Relaxed structures from a DFT study of Nb on Zr's site in free-standing monolayer 1T-ZrS2

They can include metastable forms and reference structures, such as a clean host or a free molecule. Learned potentials proposed many of the starting structures, and made any amorphous part.

A slab (NbS72Zr35, charge -2, net moment 3 μB), relaxed in r2SCAN+rVV10:
108
Lattice="22.0701 0 0 -11.035 19.1132 0 0 0 19" pbc="T T F"
S 1.806 1.043 8.017
S 20.265 1.045 8.014
S 16.571 1.053 8.048
S 7.348 4.242 8.042
S 11.035 4.242 8.042
S 14.721 4.244 8.039
S 9.192 7.435 8.042
S 12.879 7.435 8.043
S 11.036 10.626 8.04
S 9.197 13.823 8.047
S 7.374 16.999 8.042
S 11.038 17.027 8.011
S 5.5 1.051 8.054
S 9.189 1.054 8.054
S 12.878 1.055 8.051
S 0.001 4.23 8.052
S 3.66 4.237 8.055
S 18.411 4.239 8.053
S -1.828 7.427 8.072
S 1.828 7.425 8.07
S 5.508 7.431 8.054
S 16.563 7.433 8.057
S -3.671 10.622 8.07
S -0.001 10.617 8.078
S 3.671 10.62 8.064
S 7.353 10.625 8.051
S 14.719 10.627 8.056
S -5.517 13.817 8.071
S -1.84 13.803 8.078
S 1.839 13.804 8.074
S 5.518 13.816 8.062
S 12.877 13.824 8.052
S -7.369 16.998 8.052
S -3.691 16.984 8.07
S -0.001 16.982 8.064
S 3.689 16.984 8.062
Zr 3.57 0 9.502
Zr 7.311 0 9.502
Zr 11.035 0 9.495
Zr 14.759 0 9.493
Zr 18.499 0.001 9.494
Zr -1.786 3.092 9.501
Zr 1.786 3.092 9.503
Zr 5.477 3.161 9.469
Zr 9.182 3.175 9.48
Zr 12.887 3.176 9.479
Zr 16.591 3.164 9.464
Zr -3.655 6.332 9.501
Zr 0 6.325 9.532
Zr 3.656 6.332 9.503
Zr 7.341 6.364 9.481
Zr 11.035 6.371 9.473
Zr 14.729 6.365 9.481
Zr -1.841 9.539 9.52
Zr 1.841 9.539 9.515
Zr -5.518 9.557 9.5
Zr 5.518 9.557 9.495
Zr 9.195 9.573 9.479
Zr 12.877 9.575 9.481
Zr -3.694 12.749 9.518
Zr 0 12.742 9.521
Zr 3.694 12.749 9.511
Zr -7.38 12.783 9.502
Zr 7.38 12.782 9.493
Zr 11.035 12.789 9.464
Zr -1.853 15.937 9.515
Zr 1.852 15.937 9.511
Zr -9.25 16.02 9.5
Zr -5.557 15.951 9.533
Zr 5.557 15.951 9.521
Zr 9.249 16.021 9.495
Nb -11.032 19.108 9.501
S 7.347 2.131 10.93
S 11.036 2.13 10.927
S 14.724 2.129 10.925
S 18.404 2.114 10.947
S -1.84 5.289 10.948
S 1.839 5.289 10.949
S 5.519 5.297 10.93
S 9.196 5.309 10.918
S 12.874 5.308 10.918
S 16.551 5.295 10.929
S -3.683 8.487 10.945
S 3.684 8.489 10.942
S 7.363 8.492 10.928
S 11.034 8.495 10.918
S 14.707 8.491 10.93
S -5.526 11.68 10.945
S 5.527 11.682 10.937
S 9.206 11.688 10.925
S 12.862 11.686 10.929
S -7.374 14.875 10.949
S 3.688 14.871 10.95
S 7.375 14.877 10.939
S 11.034 14.881 10.948
S -5.534 18.061 10.949
S -1.841 18.058 10.942
S 1.845 18.059 10.937
S 5.535 18.061 10.94
S -0.001 2.086 10.985
S 3.666 2.115 10.954
S 0.002 8.487 10.958
S -1.842 11.679 10.955
S 1.845 11.679 10.951
S -3.683 14.87 10.958
S 0.002 14.871 10.951
S -9.225 18.067 10.989
S 9.227 18.068 10.981

A slab (NbS72Zr35, charge -2, net moment 1 μB), relaxed in r2SCAN+rVV10:
108
Lattice="22.0701 0 0 -11.035 19.1132 0 0 0 19" pbc="T T F"
S 1.799 1.045 8.032
S 20.269 1.043 8.019
S 0.003 4.231 8.042
S 7.35 4.243 8.047
S 14.72 4.243 8.044
S 18.406 4.239 8.05
S 11.035 10.624 8.047
S 7.375 16.995 8.042
S 11.033 17.031 8.036
S 5.498 1.054 8.058
S 9.189 1.057 8.059
S 12.879 1.057 8.057
S 16.569 1.053 8.05
S 3.666 4.238 8.054
S 11.035 4.245 8.054
S -1.832 7.427 8.06
S 1.834 7.426 8.06
S 5.513 7.43 8.057
S 9.195 7.432 8.056
S 12.875 7.433 8.054
S 16.558 7.431 8.057
S -3.676 10.621 8.057
S -0.001 10.617 8.063
S 3.676 10.619 8.054
S 7.357 10.623 8.056
S 14.714 10.625 8.058
S -5.522 13.816 8.065
S -1.843 13.806 8.066
S 1.84 13.806 8.063
S 5.521 13.813 8.059
S 9.198 13.818 8.054
S 12.872 13.822 8.058
S -7.376 17 8.053
S -3.692 16.987 8.064
S -0.001 16.986 8.057
S 3.689 16.987 8.059
Nb 0.002 -0.002 9.5
Zr 3.586 0 9.507
Zr 7.316 0 9.5
Zr 11.035 0 9.498
Zr 14.753 0 9.497
Zr 18.482 0.001 9.49
Zr -1.797 3.112 9.49
Zr 1.804 3.124 9.499
Zr 5.49 3.167 9.481
Zr 9.186 3.176 9.491
Zr 12.885 3.176 9.489
Zr 16.583 3.168 9.475
Zr -3.659 6.339 9.497
Zr -0.001 6.338 9.514
Zr 3.662 6.343 9.498
Zr 7.346 6.366 9.493
Zr 11.036 6.37 9.492
Zr 14.726 6.366 9.489
Zr -1.842 9.545 9.507
Zr 1.84 9.545 9.504
Zr -5.518 9.557 9.498
Zr 5.518 9.557 9.497
Zr 9.195 9.568 9.492
Zr 12.877 9.569 9.491
Zr -3.691 12.748 9.508
Zr -0.001 12.743 9.504
Zr 3.689 12.746 9.503
Zr -7.375 12.775 9.501
Zr 7.374 12.77 9.497
Zr 11.036 12.775 9.483
Zr -5.55 15.947 9.523
Zr -1.851 15.937 9.509
Zr 1.848 15.936 9.506
Zr 5.543 15.945 9.514
Zr 9.229 15.991 9.5
Zr 12.83 16 9.508
S 7.346 2.127 10.938
S 11.036 2.127 10.94
S 14.726 2.126 10.933
S 18.412 2.113 10.945
S -1.837 5.291 10.939
S 1.837 5.295 10.943
S 5.514 5.301 10.936
S 9.194 5.307 10.933
S 12.878 5.307 10.931
S 16.557 5.297 10.933
S -3.679 8.488 10.939
S 0 8.489 10.95
S 3.678 8.49 10.939
S 7.358 8.494 10.941
S 11.035 8.496 10.933
S 14.711 8.492 10.94
S -5.523 11.682 10.94
S -1.84 11.68 10.943
S 1.84 11.68 10.941
S 5.522 11.683 10.938
S 9.201 11.687 10.936
S 12.867 11.686 10.938
S -7.37 14.874 10.949
S 0 14.867 10.943
S 3.685 14.869 10.949
S 7.369 14.874 10.943
S -5.534 18.059 10.948
S -1.844 18.056 10.94
S 1.845 18.055 10.938
S 5.537 18.059 10.938
S 0.002 2.082 10.961
S 3.661 2.118 10.955
S -3.684 14.869 10.954
S 11.032 14.88 10.956
S -9.233 18.069 10.981
S 9.235 18.068 10.965

A slab (NbS72Zr35, charge -2, net moment 3 μB), relaxed in HSE06:
108
Lattice="22.0655 0 0 -11.0328 19.1093 0 0 0 19" pbc="T T F"
S 1.821 1.051 8.01
S 20.245 1.051 8.011
S 11.033 17.005 8.007
S 5.501 1.053 8.062
S 9.189 1.055 8.068
S 12.876 1.056 8.068
S 16.565 1.053 8.062
S 0 4.229 8.056
S 3.662 4.238 8.062
S 7.349 4.243 8.056
S 11.032 4.244 8.06
S 14.716 4.243 8.056
S 18.404 4.238 8.061
S -1.828 7.424 8.076
S 1.828 7.424 8.076
S 5.508 7.431 8.067
S 9.192 7.433 8.06
S 12.873 7.433 8.06
S 16.557 7.431 8.067
S -3.673 10.62 8.074
S 0 10.614 8.08
S 3.673 10.619 8.074
S 7.352 10.624 8.067
S 11.033 10.623 8.056
S 14.713 10.624 8.067
S -5.518 13.815 8.076
S -1.841 13.803 8.08
S 1.841 13.803 8.08
S 5.517 13.815 8.076
S 9.194 13.819 8.061
S 12.871 13.82 8.061
S -7.37 16.995 8.056
S -3.69 16.981 8.077
S 0 16.981 8.074
S 3.69 16.981 8.076
S 7.37 16.995 8.056
Zr 3.548 -0.001 9.5
Zr 7.301 0 9.501
Zr 11.032 0 9.5
Zr 14.764 0 9.5
Zr 18.516 0.001 9.499
Zr -1.775 3.073 9.499
Zr 1.774 3.073 9.5
Zr 5.472 3.159 9.47
Zr 9.18 3.174 9.487
Zr 12.885 3.174 9.486
Zr 16.592 3.161 9.47
Zr -3.651 6.324 9.5
Zr 0 6.32 9.529
Zr 3.651 6.324 9.5
Zr 7.339 6.363 9.486
Zr 11.033 6.37 9.489
Zr 14.726 6.364 9.486
Zr -1.842 9.538 9.514
Zr 1.841 9.538 9.514
Zr -5.517 9.556 9.499
Zr 5.516 9.555 9.5
Zr 9.191 9.573 9.486
Zr 12.874 9.573 9.486
Zr -3.694 12.747 9.515
Zr 0 12.74 9.512
Zr 3.694 12.746 9.515
Zr -7.383 12.788 9.5
Zr 7.382 12.787 9.5
Zr 11.032 12.791 9.47
Zr -1.853 15.936 9.515
Zr 1.852 15.936 9.515
Zr 5.56 15.95 9.53
Zr -9.26 16.037 9.5
Zr -5.56 15.95 9.53
Zr 9.258 16.038 9.5
Nb -11.03 19.103 9.5
S 3.662 2.115 10.944
S 7.343 2.129 10.925
S 11.033 2.129 10.927
S 14.723 2.13 10.924
S 18.403 2.115 10.944
S -1.839 5.29 10.938
S 1.838 5.29 10.938
S 5.515 5.295 10.924
S 9.192 5.307 10.921
S 12.874 5.307 10.92
S 16.55 5.295 10.924
S -3.681 8.486 10.933
S 0 8.486 10.944
S 3.681 8.486 10.933
S 7.36 8.491 10.927
S 11.033 8.496 10.92
S 14.706 8.491 10.926
S -5.524 11.679 10.933
S -1.841 11.677 10.941
S 1.841 11.677 10.941
S 5.524 11.679 10.933
S 9.205 11.686 10.924
S 12.86 11.686 10.924
S -7.371 14.872 10.939
S -3.683 14.866 10.945
S 0 14.865 10.941
S 3.684 14.867 10.945
S 7.371 14.873 10.938
S 11.033 14.881 10.944
S -5.533 18.057 10.939
S -1.843 18.054 10.934
S 1.843 18.055 10.933
S 5.532 18.057 10.938
S 0 2.101 10.988
S -9.211 18.058 10.993
S 9.211 18.059 10.99

A slab (NbS72Zr35, charge +1), relaxed in rev-vdW-DF2:
108
Lattice="21.9866 0 0 -10.9933 19.041 0 0 0 19" pbc="T T F"
S -1.838 7.391 8.032
S 1.839 7.391 8.032
S -3.675 10.573 8.033
S 0 10.572 8.019
S 3.675 10.573 8.034
S -5.513 13.754 8.034
S -1.838 13.756 8.02
S 1.839 13.756 8.021
S 5.512 13.754 8.035
S -3.673 16.939 8.034
S 0 16.938 8.035
S 3.674 16.939 8.035
S 1.774 1.024 8.069
S 5.458 1.048 8.069
S 16.529 1.047 8.07
S 20.212 1.024 8.07
S 9.154 1.065 8.057
S 12.832 1.065 8.057
S 0 4.193 8.066
S 3.637 4.203 8.069
S 7.321 4.227 8.07
S 10.993 4.23 8.072
S 14.665 4.227 8.069
S 18.35 4.202 8.068
S 5.5 7.396 8.056
S 9.16 7.406 8.072
S 12.826 7.406 8.072
S 16.487 7.396 8.054
S 7.339 10.581 8.057
S 10.993 10.588 8.071
S 14.647 10.581 8.055
S 9.172 13.792 8.072
S 12.814 13.791 8.071
S -7.362 16.943 8.068
S 7.362 16.943 8.069
S 10.992 16.991 8.07
Nb -10.991 19.034 9.354
Zr 7.335 0.008 9.498
Zr 10.994 0 9.505
Zr 14.652 0.008 9.499
Zr 5.492 3.172 9.513
Zr 9.16 3.176 9.524
Zr 12.827 3.176 9.524
Zr 16.495 3.171 9.512
Zr 3.673 6.348 9.495
Zr 7.33 6.345 9.523
Zr 10.993 6.347 9.521
Zr 14.656 6.345 9.523
Zr 18.314 6.347 9.494
Zr 0 6.357 9.465
Zr -5.495 9.52 9.503
Zr -1.832 9.523 9.475
Zr 1.832 9.523 9.475
Zr 5.495 9.52 9.505
Zr 9.164 9.52 9.525
Zr 12.823 9.52 9.524
Zr -3.662 12.693 9.475
Zr 0 12.694 9.462
Zr 3.662 12.693 9.477
Zr 7.331 12.684 9.497
Zr 10.993 12.699 9.515
Zr 14.655 12.684 9.497
Zr -5.487 15.863 9.465
Zr -1.83 15.866 9.477
Zr 1.829 15.866 9.477
Zr 5.487 15.863 9.467
Zr -1.82 3.191 9.561
Zr 1.821 3.192 9.562
Zr -9.137 15.864 9.565
Zr 9.137 15.865 9.567
Zr -7.316 19.023 9.559
Zr 7.318 19.023 9.561
S 0 1.994 10.925
S -3.654 8.461 10.941
S 0 8.457 10.925
S 3.654 8.461 10.942
S -5.493 11.646 10.942
S -1.829 11.638 10.923
S 1.828 11.638 10.923
S 5.493 11.646 10.944
S -3.669 14.812 10.926
S 0 14.806 10.924
S 3.668 14.812 10.928
S -9.27 18.047 10.926
S -1.839 17.975 10.944
S 1.839 17.975 10.944
S 9.27 18.047 10.927
S 3.647 2.105 10.977
S 7.318 2.106 10.963
S 10.993 2.107 10.966
S 14.669 2.107 10.963
S 18.339 2.106 10.977
S -1.816 5.289 10.96
S 1.815 5.29 10.961
S 5.482 5.286 10.963
S 9.158 5.288 10.974
S 12.829 5.288 10.974
S 16.504 5.285 10.962
S 7.32 8.467 10.965
S 10.993 8.466 10.974
S 14.666 8.467 10.964
S 12.83 11.65 10.964
S 9.157 11.65 10.965
S -7.319 14.824 10.964
S 7.319 14.824 10.965
S 10.994 14.829 10.981
S -5.506 17.969 10.962
S 5.505 17.969 10.963

A slab (NbS72Zr35, net moment 1 μB), relaxed in rev-vdW-DF2:
108
Lattice="21.9866 0 0 -10.9933 19.041 0 0 0 19" pbc="T T F"
S 0.001 4.207 8.036
S -1.831 7.393 8.046
S 1.832 7.392 8.047
S -3.668 10.575 8.044
S 0 10.574 8.043
S 3.668 10.575 8.046
S -5.507 13.758 8.043
S -1.836 13.754 8.042
S 1.834 13.753 8.043
S 5.504 13.756 8.046
S 9.169 13.775 8.05
S 12.816 13.773 8.047
S -7.349 16.941 8.033
S -3.676 16.931 8.045
S -0.001 16.93 8.046
S 3.672 16.93 8.047
S 7.344 16.933 8.032
S 10.985 17.01 8.048
S 1.757 1.012 8.06
S 20.226 1.015 8.052
S 5.47 1.055 8.052
S 9.155 1.06 8.054
S 12.833 1.058 8.056
S 16.51 1.055 8.05
S 3.651 4.212 8.051
S 7.321 4.227 8.06
S 10.995 4.231 8.063
S 14.669 4.224 8.061
S 18.339 4.21 8.054
S 5.495 7.398 8.054
S 9.162 7.406 8.062
S 12.827 7.404 8.061
S 16.492 7.397 8.054
S 7.333 10.583 8.054
S 10.993 10.59 8.058
S 14.653 10.583 8.053
Nb 0 0.001 9.5
Zr 3.642 -0.002 9.508
Zr 7.319 0.002 9.499
Zr 10.993 0 9.504
Zr 18.343 0.001 9.49
Zr -1.815 3.15 9.504
Zr 1.822 3.154 9.499
Zr 5.485 3.167 9.511
Zr 9.159 3.173 9.511
Zr 12.831 3.172 9.512
Zr 16.507 3.164 9.511
Zr -3.658 6.335 9.501
Zr 0 6.331 9.496
Zr 3.66 6.339 9.502
Zr 7.328 6.346 9.51
Zr 10.997 6.348 9.514
Zr 14.664 6.344 9.51
Zr -5.498 9.52 9.503
Zr -1.834 9.516 9.496
Zr 1.832 9.515 9.493
Zr 5.497 9.52 9.503
Zr 9.163 9.526 9.511
Zr 12.827 9.526 9.507
Zr -7.335 12.706 9.5
Zr -3.67 12.696 9.494
Zr -0.003 12.693 9.494
Zr 3.666 12.695 9.496
Zr 7.332 12.703 9.5
Zr 10.993 12.711 9.507
Zr -5.512 15.875 9.493
Zr -1.838 15.87 9.493
Zr 1.833 15.868 9.495
Zr 5.508 15.874 9.495
Zr 9.171 15.887 9.498
Zr 12.809 15.892 9.489
Zr 3.673 19.038 9.504
S 0.007 2.03 10.949
S 0 8.451 10.945
S -5.499 11.644 10.949
S -1.834 11.636 10.944
S 1.832 11.634 10.944
S -7.349 14.832 10.946
S -3.676 14.816 10.943
S -0.003 14.811 10.944
S 3.672 14.814 10.945
S -9.234 18.025 10.946
S -1.841 17.983 10.95
S 5.524 17.987 10.95
S 9.237 18.029 10.938
S 3.646 2.106 10.968
S 7.319 2.11 10.957
S 10.994 2.112 10.96
S 14.67 2.109 10.959
S 18.346 2.1 10.966
S -1.823 5.267 10.952
S 1.824 5.264 10.951
S 5.488 5.284 10.958
S 9.159 5.288 10.963
S 12.83 5.287 10.964
S 16.501 5.282 10.959
S -3.66 8.457 10.95
S 3.66 8.456 10.951
S 7.326 8.465 10.959
S 10.994 8.468 10.962
S 14.66 8.465 10.96
S 5.5 11.643 10.95
S 12.824 11.649 10.956
S 9.162 11.65 10.956
S 7.344 14.829 10.95
S 10.994 14.837 10.962
S -5.52 17.986 10.951
S 1.839 17.981 10.952

A slab (NbS72Zr35, charge -1, net moment 2 μB), relaxed in rev-vdW-DF2:
108
Lattice="21.9866 0 0 -10.9933 19.041 0 0 0 19" pbc="T T F"
S 1.764 1.028 8.044
S 20.208 1.028 8.007
S 12.829 1.056 8.044
S 16.511 1.05 8.026
S 0.014 4.215 8.024
S 14.667 4.225 8.039
S 18.34 4.216 8.026
S -1.827 7.399 8.038
S 1.834 7.396 8.046
S 12.824 7.405 8.05
S 16.494 7.402 8.043
S -3.667 10.583 8.047
S -0.004 10.577 8.043
S 3.668 10.576 8.044
S 1.831 13.756 8.042
S 5.504 13.754 8.044
S 9.167 13.771 8.048
S -0.006 16.926 8.048
S 3.672 16.924 8.037
S 7.349 16.921 8.021
S 10.985 17.001 8.042
S 5.468 1.054 8.065
S 9.149 1.056 8.055
S 3.651 4.216 8.052
S 7.318 4.228 8.058
S 10.991 4.231 8.052
S 5.495 7.399 8.054
S 9.16 7.405 8.061
S 7.333 10.581 8.052
S 10.99 10.588 8.055
S 14.654 10.589 8.052
S -5.509 13.768 8.056
S -1.843 13.758 8.051
S 12.814 13.778 8.061
S -7.363 16.945 8.057
S -3.685 16.929 8.058
Nb 0 -0.001 9.5
Zr 3.589 0.004 9.531
Zr 10.993 0 9.501
Zr 14.694 0.003 9.488
Zr -1.791 3.111 9.471
Zr 1.82 3.152 9.502
Zr 5.482 3.153 9.509
Zr 9.16 3.161 9.5
Zr 12.841 3.163 9.491
Zr 16.525 3.153 9.475
Zr -0.01 6.324 9.496
Zr 3.659 6.337 9.503
Zr 7.329 6.338 9.513
Zr 11.001 6.342 9.507
Zr 14.675 6.339 9.489
Zr 18.338 6.315 9.488
Zr -5.497 9.52 9.498
Zr -1.843 9.513 9.501
Zr 1.824 9.516 9.49
Zr 5.496 9.52 9.501
Zr 9.169 9.524 9.511
Zr 12.835 9.528 9.497
Zr -7.345 12.726 9.509
Zr -3.682 12.702 9.508
Zr -0.008 12.699 9.493
Zr 3.664 12.703 9.489
Zr 7.334 12.703 9.499
Zr 11.003 12.717 9.504
Zr -5.532 15.888 9.524
Zr -1.848 15.878 9.51
Zr 1.833 15.88 9.501
Zr 5.511 15.888 9.493
Zr 9.173 15.888 9.498
Zr 12.784 15.93 9.528
Zr -3.7 19.038 9.513
Zr 7.404 19.037 9.469
S 14.678 2.113 10.942
S 18.355 2.096 10.942
S -1.822 5.262 10.937
S 12.836 5.283 10.948
S 16.502 5.273 10.942
S -3.661 8.452 10.945
S 0.002 8.453 10.945
S 3.66 8.459 10.95
S -1.832 11.635 10.949
S 1.833 11.636 10.941
S 5.498 11.643 10.948
S 0.001 14.81 10.949
S 3.675 14.812 10.944
S 7.343 14.825 10.95
S 1.844 17.985 10.946
S 5.525 17.987 10.936
S 0.007 2.039 10.958
S 3.643 2.119 10.98
S 7.322 2.117 10.965
S 10.999 2.116 10.953
S 1.825 5.27 10.953
S 5.489 5.286 10.959
S 9.163 5.285 10.959
S 7.326 8.465 10.958
S 10.998 8.464 10.957
S 14.66 8.458 10.951
S -5.501 11.638 10.954
S 9.16 11.644 10.955
S 12.82 11.642 10.96
S -7.347 14.824 10.972
S -3.674 14.815 10.96
S 10.979 14.825 10.975
S -9.215 18.012 10.993
S -5.519 17.99 10.974
S -1.836 17.985 10.957
S 9.23 18.013 10.955

A slab (NbS72Zr35, charge -2, net moment 3 μB), relaxed in rev-vdW-DF2:
108
Lattice="21.9866 0 0 -10.9933 19.041 0 0 0 19" pbc="T T F"
S 1.78 1.028 8.012
S 5.474 1.05 8.039
S 16.513 1.05 8.038
S 20.207 1.028 8.012
S 9.154 1.053 8.046
S 12.832 1.053 8.046
S 0 4.209 8.034
S 3.646 4.216 8.039
S 7.319 4.226 8.039
S 10.993 4.23 8.042
S 14.667 4.226 8.038
S 18.341 4.216 8.039
S 5.489 7.402 8.047
S 9.159 7.406 8.042
S 12.827 7.406 8.043
S 16.498 7.402 8.046
S 7.327 10.587 8.046
S 10.994 10.59 8.039
S 14.659 10.587 8.047
S 9.165 13.776 8.039
S 12.821 13.776 8.039
S -7.348 16.937 8.033
S 7.348 16.936 8.033
S 10.992 16.986 8.012
S -1.824 7.395 8.052
S 1.824 7.395 8.052
S -3.662 10.581 8.053
S 0 10.575 8.058
S 3.661 10.58 8.053
S -5.501 13.764 8.052
S -1.836 13.754 8.058
S 1.835 13.754 8.058
S 5.501 13.764 8.051
S -3.677 16.923 8.052
S 0 16.922 8.053
S 3.677 16.923 8.051
Nb 0 0 9.5
Zr 3.579 0.001 9.5
Zr 7.286 0 9.501
Zr 10.993 0 9.501
Zr 14.7 0 9.499
Zr 18.407 0 9.498
Zr -1.79 3.1 9.501
Zr 1.79 3.1 9.5
Zr 5.46 3.153 9.482
Zr 9.149 3.164 9.487
Zr 12.838 3.164 9.488
Zr 16.526 3.153 9.482
Zr -3.643 6.31 9.5
Zr 0 6.305 9.518
Zr 3.643 6.31 9.5
Zr 7.314 6.341 9.488
Zr 10.993 6.347 9.493
Zr 14.672 6.341 9.487
Zr -5.497 9.521 9.501
Zr -1.835 9.505 9.512
Zr 1.834 9.505 9.513
Zr 5.496 9.521 9.5
Zr 9.159 9.536 9.487
Zr 12.828 9.537 9.488
Zr -7.35 12.731 9.5
Zr -3.679 12.7 9.514
Zr 0 12.694 9.508
Zr 3.679 12.7 9.511
Zr 7.35 12.731 9.5
Zr 10.993 12.736 9.482
Zr -9.205 15.942 9.499
Zr -5.533 15.889 9.518
Zr -1.845 15.878 9.512
Zr 1.844 15.878 9.513
Zr 5.532 15.889 9.518
Zr 9.203 15.942 9.501
S 7.316 2.118 10.948
S 10.993 2.12 10.948
S 14.671 2.118 10.948
S 5.492 5.277 10.949
S 9.157 5.287 10.943
S 12.829 5.287 10.943
S 16.494 5.277 10.948
S 7.332 8.461 10.948
S 10.993 8.467 10.943
S 14.655 8.461 10.948
S 9.169 11.646 10.948
S 12.817 11.646 10.949
S 0 2.055 10.988
S 3.645 2.105 10.967
S 18.341 2.104 10.966
S -1.828 5.265 10.961
S 1.828 5.265 10.961
S -3.665 8.454 10.954
S 0 8.451 10.962
S 3.665 8.454 10.954
S -5.505 11.64 10.954
S -1.834 11.635 10.958
S 1.834 11.636 10.958
S 5.504 11.64 10.954
S -7.348 14.826 10.961
S -3.675 14.816 10.962
S 0 14.812 10.958
S 3.674 14.815 10.961
S 7.347 14.826 10.961
S 10.994 14.832 10.967
S -9.214 18.013 10.988
S -5.52 17.992 10.961
S -1.839 17.988 10.954
S 1.839 17.989 10.954
S 5.52 17.992 10.96
S 9.213 18.014 10.988
